Relaxed point defects in Zr3Ir3SiP2 (Pnma)

Each is one defect in a periodic cell, named by the atoms that it adds and removes. Nearby atoms may have rearranged, and its site needn't be the most stable one. Unless it was free, the lattice is the bulk crystal's, which may come from another functional.

One interstitial H atom (HIr12P8Si4Zr12), relaxed in r2SCAN with the lattice free:
37
Lattice="-6.5634 0 0.0002 0.0002 0 -7.395 0 -11.5854 0" pbc="T T T"
Ir -4.199 -4.876 -6.955
Ir -4.199 -0.972 -6.955
Ir -4.172 -8.717 -6.934
H -0.088 -8.717 -6.845
Si -1.815 -8.717 -6.492
P -1.712 -4.848 -6.528
P -1.712 -1.001 -6.528
Zr -6.364 -10.668 -6.114
Zr -6.364 -6.766 -6.114
Zr -6.388 -2.924 -6.09
Zr -3.113 -2.924 -5.062
Zr -3.092 -10.682 -5.012
Zr -3.092 -6.752 -5.012
Si -5.015 -8.717 -4.593
P -4.996 -4.85 -4.611
P -4.996 -0.998 -4.611
Ir -0.928 -8.717 -4.183
Ir -0.921 -4.864 -4.197
Ir -0.921 -0.985 -4.197
Ir -5.578 -10.661 -3.255
Ir -5.578 -6.773 -3.255
Ir -5.576 -2.924 -3.262
P -1.495 -10.653 -2.825
P -1.495 -6.78 -2.825
Si -1.48 -2.924 -2.839
Zr -3.377 -8.717 -2.375
Zr -3.398 -4.874 -2.413
Zr -3.398 -0.974 -2.413
Zr -0.09 -8.717 -1.388
Zr -0.116 -4.847 -1.335
Zr -0.116 -1.002 -1.335
P -4.774 -10.65 -0.923
P -4.774 -6.783 -0.923
Si -4.75 -2.924 -0.915
Ir -2.258 -10.65 -0.471
Ir -2.258 -6.784 -0.471
Ir -2.301 -2.924 -0.487
